Relaxed structures: Sc2FeO3S

In Sc2FeO3S, the spins of the Fe atoms were started parallel, alternating in sign from one plane of Fe to the next, or absent. Indices refer to the conventional cell of the ordered crystal (P-6m2). The atoms, the lattice and the sizes of the moments relaxed in each state.

Sc2FeO3S (P-6m2), spins ferromagnetic, relaxed in PBEsol (Quantum ESPRESSO):
{"group": "P-6m2", "cell": {"a": 3.315, "c": 10.492}, "sites": [["Fe", "1d", "1/3", "2/3", 0.5], ["O", "1b", 0, 0, 0.5], ["O", "2i", "2/3", "1/3", 0.2347], ["S", "1a", 0, 0, 0], ["Sc", "2h", "1/3", "2/3", 0.1721]]}

Sc2FeO3S (P-6m2), spins alternating (0001) planes, relaxed in PBEsol (Quantum ESPRESSO):
{"group": "P-6m2", "cell": {"a": 3.315, "c": 21.004}, "sites": [["Fe", "1e", "2/3", "1/3", 0], ["Fe", "1f", "2/3", "1/3", 0.5], ["O", "1a", 0, 0, 0], ["O", "1b", 0, 0, 0.5], ["O", "2h", "1/3", "2/3", 0.1329], ["O", "2h", "1/3", "2/3", 0.3675], ["S", "2g", 0, 0, 0.2502], ["Sc", "2i", "2/3", "1/3", 0.1642], ["Sc", "2i", "2/3", "1/3", 0.3362]]}

Sc2FeO3S (started in P-6m2), spins alternating (10-10) planes, relaxed in PBEsol (Quantum ESPRESSO):
{"group": "Amm2", "cell": {"a": 10.293, "b": 3.323, "c": 5.706}, "sites": [["Fe", "2b", 0.5, 0, 0.6616], ["O", "2b", 0.5, 0, 0.9891], ["O", "4c", 0.2398, 0, 0.3359], ["S", "2a", 0, 0, 0.0037], ["Sc", "4c", 0.1756, 0, 0.6703]]}

Sc2FeO3S (P-6m2), no spin, relaxed in PBEsol (Quantum ESPRESSO):
{"group": "P-6m2", "cell": {"a": 3.248, "c": 10.353}, "sites": [["Fe", "1d", "1/3", "2/3", 0.5], ["O", "1b", 0, 0, 0.5], ["O", "2i", "2/3", "1/3", 0.2428], ["S", "1a", 0, 0, 0], ["Sc", "2h", "1/3", "2/3", 0.1758]]}
